Relaxed surfaces of V2CrTe3 (P6322)

Miller indices refer to the conventional cell with roughly a = 7.1 Å, c = 6.3 Å. A slab's termination, or an adsorbate's site, needn't be the most stable one. Unless it was free, the lattice is the bulk crystal's, which may come from another functional.

A (11-20) slab (6 Cr, 18 Te and 12 V atoms, net moment 1.8 μB), relaxed in r2SCAN with the first 18 atoms held:
36
Lattice="6.2966 0 0 0 12.3652 0 0 0 25.2685" pbc="T T F"
V 1.574 0 10.85
V 4.722 0 10.85
V 1.574 4.122 10.85
Cr 4.722 4.122 10.85
Cr 1.574 8.243 10.85
V 4.722 8.243 10.85
Te 3.143 2.054 12.048
Te 3.143 6.194 12.041
Te 3.143 10.3 12.029
Te 0.005 0.011 13.227
Te 0.005 4.118 13.24
Te 0.005 8.236 13.221
Cr 1.574 2.061 14.419
V 4.722 2.061 14.419
V 1.574 6.183 14.419
V 4.722 6.183 14.419
V 1.574 10.304 14.419
Cr 4.722 10.304 14.419
Te 2.621 8.428 6.857
Cr 4.871 8.229 8.248
Te 3.15 0.029 8.563
Te 3.203 4.209 8.591
V 2.695 6.818 8.986
V 2.768 9.824 9.159
Te 0 2.089 9.639
Te 0.054 6.313 9.559
Te 0.031 10.212 9.569
Te 3.118 4.09 15.587
Te 3.189 8.345 15.731
Te 3.199 12.245 15.711
V 5.887 8.785 16.226
V 5.886 11.798 16.22
Te 0.044 2.026 16.684
Te 6.269 6.197 16.71
Cr 1.715 10.3 17.013
Te 5.776 10.304 18.437
